Relaxed structures: I4/mmm Ba2SnO4(001) on P-3m1 CaZn2As2(0001)

5 cells of Ba2SnO4(001) on 6 of CaZn2As2(0001), with [010] along [11-20]; the film is strained by +3.7% and −0.2% in the plane and −0.9% along its normal. The learned potential PET-MAD placed the film on the substrate, for up to three pairs of terminations. DFT then relaxed up to 6 Å on each side of the interface, with the rest of the substrate held and the rest of the film rigid, and the same atoms of each slab alone.

The interface (48 As, 30 Ba, 24 Ca, 60 O, 15 Sn and 48 Zn atoms), relaxed in r2SCAN+rVV10:
225
Lattice="4.1336 0 0 0 21.4787 0 0 0 60.48" pbc="T T F"
Zn 2.067 1.195 7.56
Zn 0 4.774 7.56
Zn 2.067 8.354 7.56
Zn 0 11.934 7.56
Zn 2.067 15.514 7.56
Zn 0 19.093 7.56
As 4.131 2.387 7.934
As 2.064 5.967 7.934
As 4.131 9.547 7.934
As 2.064 13.127 7.934
As 4.131 16.706 7.934
As 2.064 20.286 7.934
Ca 0.002 0.005 9.874
Ca 2.069 3.585 9.874
Ca 0.002 7.164 9.874
Ca 2.069 10.744 9.874
Ca 0.002 14.324 9.874
Ca 2.069 17.904 9.874
As 2.067 1.194 11.675
As 0 4.773 11.675
As 2.067 8.353 11.675
As 0 11.933 11.675
As 2.067 15.513 11.675
As 0 19.092 11.675
Zn 0 2.386 12.442
Zn 2.067 5.966 12.442
Zn 0 9.546 12.442
Zn 2.067 13.126 12.442
Zn 0 16.706 12.442
Zn 2.067 20.285 12.442
Zn 2.067 1.193 14.256
Zn 0 4.773 14.256
Zn 2.067 8.353 14.256
Zn 0 11.933 14.256
Zn 2.067 15.512 14.256
Zn 0 19.092 14.256
As 0 2.386 15.028
As 2.067 5.966 15.028
As 0 9.546 15.028
As 2.067 13.126 15.028
As 0 16.706 15.028
As 2.067 20.285 15.028
Ca 0 0 16.83
Ca 2.067 3.58 16.83
Ca 0 7.16 16.83
Ca 2.067 10.739 16.83
Ca 0 14.319 16.83
Ca 2.067 17.899 16.83
As 2.067 1.193 18.632
As 0 4.773 18.632
As 2.067 8.353 18.632
As 0 11.933 18.632
As 2.067 15.512 18.632
As 0 19.092 18.632
Zn 0 2.386 19.404
Zn 2.067 5.966 19.404
Zn 0 9.546 19.404
Zn 2.067 13.126 19.404
Zn 0 16.706 19.404
Zn 2.067 20.285 19.404
Zn 2.067 1.193 21.219
Zn 0 4.773 21.219
Zn 2.067 8.353 21.219
Zn 0 11.933 21.219
Zn 2.067 15.512 21.219
Zn 0 19.092 21.219
As 0 2.386 21.991
As 2.067 5.966 21.991
As 0 9.546 21.991
As 2.067 13.126 21.991
As 0 16.706 21.991
As 2.067 20.285 21.991
Ca 0 0 23.793
Ca 2.067 3.58 23.793
Ca 0 7.16 23.793
Ca 2.067 10.739 23.793
Ca 0 14.319 23.793
Ca 2.067 17.899 23.793
As 2.067 1.193 25.595
As 0 4.773 25.595
As 2.067 8.353 25.595
As 0 11.933 25.595
As 2.067 15.512 25.595
As 0 19.092 25.595
Zn 0 2.386 26.367
Zn 2.067 5.966 26.367
Zn 0 9.546 26.367
Zn 2.067 13.126 26.367
Zn 0 16.706 26.367
Zn 2.067 20.285 26.367
Zn 2.067 1.193 28.182
Zn 0 4.773 28.182
Zn 2.067 8.353 28.182
Zn 0 11.933 28.182
Zn 2.067 15.512 28.182
Zn 0 19.092 28.182
As 0 2.386 28.931
As 2.067 5.978 28.944
As 2.067 13.122 28.941
As 2.067 20.292 28.922
As 0 9.554 28.985
As 0 16.688 28.955
Ca 2.066 17.973 30.606
Ca 4.133 14.219 30.732
Ca 0 0.003 30.756
Ca 2.066 3.627 30.756
Ca 0 7.115 30.828
Ca 2.066 10.775 30.829
Zn 4.133 16.726 32.532
As 2.067 1.12 32.558
As 2.066 15.501 32.606
As 4.13 19.12 32.623
Zn 0 2.344 32.694
As 4.131 4.79 32.68
As 4.131 12.047 32.74
As 2.066 8.27 32.773
Zn 0 9.594 32.951
Zn 2.064 5.663 33.691
Zn 2.063 13.246 33.691
Zn 2.063 18.5 33.802
O 2.062 13.722 35.646
O 2.062 18.157 35.643
O 2.062 5.471 35.675
Ba 4.128 20.809 35.69
Ba 4.128 7.64 35.828
Ba 4.128 16.038 35.794
O 2.06 1.121 35.87
Ba 4.127 3.268 35.854
O 2.06 9.703 35.913
Ba 4.128 11.647 35.985
O 2.061 16.067 37.616
O 4.128 5.39 37.718
Sn 2.061 13.928 37.747
O 4.128 13.972 37.699
O 4.128 18.202 37.682
Sn 2.061 18.277 37.698
O 2.061 20.384 37.725
O 2.061 3.298 37.771
Sn 2.061 5.416 37.767
O 2.061 7.505 37.82
Sn 2.061 1.118 37.851
O 4.127 1.113 37.864
Sn 2.061 9.646 37.898
O 4.128 9.64 37.928
O 2.061 11.831 37.925
Ba 4.128 16.117 39.646
Ba 4.128 3.278 39.704
Ba 4.128 7.496 39.725
Ba 4.128 11.841 39.737
Ba 4.128 20.373 39.652
O 2.061 5.374 39.83
O 2.061 14.049 39.803
O 2.061 18.217 39.759
O 2.06 1.079 39.868
O 2.061 9.643 39.918
O 4.128 3.231 42.302
O 4.128 7.527 42.302
O 4.128 11.822 42.302
O 4.128 16.118 42.302
O 4.128 20.414 42.302
Ba 2.061 1.083 42.44
Ba 2.061 5.379 42.44
Ba 2.061 9.674 42.44
Ba 2.061 13.97 42.44
Ba 2.061 18.266 42.44
O 4.128 1.084 44.358
O 2.061 3.23 44.358
Sn 4.128 3.231 44.358
O 4.128 5.379 44.358
O 2.061 7.526 44.358
Sn 4.128 7.527 44.358
O 4.128 9.675 44.358
O 2.061 11.822 44.358
Sn 4.128 11.823 44.358
O 4.128 13.971 44.358
O 2.061 16.118 44.358
Sn 4.128 16.118 44.358
O 4.128 18.267 44.358
O 2.061 20.413 44.358
Sn 4.128 20.414 44.358
Ba 2.061 1.083 46.276
Ba 2.061 5.378 46.276
Ba 2.061 9.674 46.276
Ba 2.061 13.97 46.276
Ba 2.061 18.266 46.276
O 4.128 3.23 46.413
O 4.128 7.526 46.413
O 4.128 11.822 46.413
O 4.128 16.118 46.413
O 4.128 20.413 46.413
O 2.06 1.088 48.867
O 2.06 5.384 48.867
O 2.06 9.68 48.867
O 2.06 13.975 48.867
O 2.06 18.271 48.867
Ba 4.123 3.23 49.008
Ba 4.123 7.526 49.008
Ba 4.123 11.821 49.008
Ba 4.123 16.117 49.008
Ba 4.123 20.413 49.008
Sn 2.059 1.085 50.921
O 4.125 1.083 50.913
O 2.059 3.233 50.925
Sn 2.059 5.38 50.921
O 4.125 5.378 50.913
O 2.059 7.529 50.925
Sn 2.059 9.676 50.921
O 4.125 9.674 50.913
O 2.059 11.824 50.925
Sn 2.059 13.972 50.921
O 4.125 13.97 50.913
O 2.059 16.12 50.925
Sn 2.059 18.268 50.921
O 4.125 18.266 50.913
O 2.059 20.416 50.925
Ba 4.128 3.23 52.827
Ba 4.128 7.526 52.827
Ba 4.128 11.822 52.827
Ba 4.128 16.118 52.827
Ba 4.128 20.413 52.827
O 2.056 1.087 52.945
O 2.056 5.382 52.945
O 2.056 9.678 52.945
O 2.056 13.974 52.945
O 2.056 18.27 52.945

The strained slab of I4/mmm Ba2SnO4(001) alone (30 Ba, 60 O and 15 Sn atoms), relaxed in r2SCAN+rVV10:
105
Lattice="4.1336 0 0 0 21.4787 0 0 0 30.24" pbc="T T F"
O 2.055 1.106 6.524
O 2.057 5.401 6.524
O 2.059 9.697 6.524
O 2.057 13.993 6.524
O 2.055 18.289 6.524
Ba 4.127 3.262 6.66
Ba 4.122 7.558 6.66
Ba 4.122 11.854 6.66
Ba 4.128 16.149 6.66
Ba 4.127 20.444 6.66
Sn 2.057 1.109 8.547
O 2.057 3.257 8.546
Sn 2.058 5.405 8.547
O 2.057 7.552 8.547
Sn 2.057 9.701 8.547
O 2.058 11.848 8.546
Sn 2.058 13.997 8.547
O 2.058 16.144 8.546
Sn 2.058 18.293 8.547
O 2.058 20.439 8.546
O 4.124 1.109 8.559
O 4.125 5.404 8.559
O 4.124 9.7 8.559
O 4.125 13.996 8.559
O 4.124 18.292 8.559
Ba 4.124 3.255 10.469
Ba 4.124 7.552 10.469
Ba 4.124 11.847 10.469
Ba 4.125 16.144 10.469
Ba 4.124 20.44 10.469
O 2.058 1.109 10.601
O 2.058 5.405 10.601
O 2.058 9.701 10.601
O 2.058 13.996 10.601
O 2.057 18.292 10.601
O 4.127 3.256 13.065
O 4.127 7.551 13.065
O 4.127 11.847 13.065
O 4.127 16.143 13.065
O 4.127 20.439 13.065
Ba 2.06 1.108 13.202
Ba 2.06 5.403 13.202
Ba 2.06 9.699 13.202
Ba 2.06 13.995 13.202
Ba 2.06 18.291 13.202
O 4.127 1.109 15.12
O 2.06 3.255 15.121
Sn 4.127 3.256 15.12
O 4.127 5.404 15.12
O 2.06 7.551 15.121
Sn 4.127 7.552 15.12
O 4.127 9.7 15.12
O 2.06 11.847 15.121
Sn 4.127 11.847 15.12
O 4.127 13.996 15.12
O 2.06 16.142 15.121
Sn 4.127 16.143 15.12
O 4.127 18.291 15.12
O 2.06 20.438 15.121
Sn 4.127 20.439 15.12
Ba 2.06 1.107 17.038
Ba 2.06 5.403 17.038
Ba 2.06 9.699 17.038
Ba 2.06 13.995 17.038
Ba 2.06 18.29 17.038
O 4.127 3.255 17.176
O 4.127 7.551 17.176
O 4.127 11.847 17.176
O 4.127 16.142 17.176
O 4.127 20.438 17.176
O 2.059 1.113 19.63
O 2.059 5.409 19.63
O 2.059 9.704 19.63
O 2.059 14 19.63
O 2.059 18.296 19.63
Ba 4.123 3.255 19.77
Ba 4.123 7.55 19.77
Ba 4.123 11.846 19.77
Ba 4.123 16.142 19.77
Ba 4.123 20.438 19.77
Sn 2.058 1.109 21.683
O 4.125 1.107 21.675
O 2.058 3.258 21.687
Sn 2.058 5.405 21.683
O 4.125 5.403 21.675
O 2.058 7.553 21.687
Sn 2.058 9.701 21.683
O 4.125 9.699 21.675
O 2.058 11.849 21.687
Sn 2.058 13.997 21.683
O 4.125 13.995 21.675
O 2.058 16.145 21.687
Sn 2.058 18.292 21.683
O 4.125 18.29 21.675
O 2.058 20.441 21.687
Ba 4.128 3.255 23.589
Ba 4.128 7.551 23.589
Ba 4.128 11.847 23.589
Ba 4.128 16.142 23.589
Ba 4.128 20.438 23.589
O 2.055 1.111 23.707
O 2.055 5.407 23.707
O 2.055 9.703 23.707
O 2.055 13.999 23.707
O 2.055 18.294 23.707
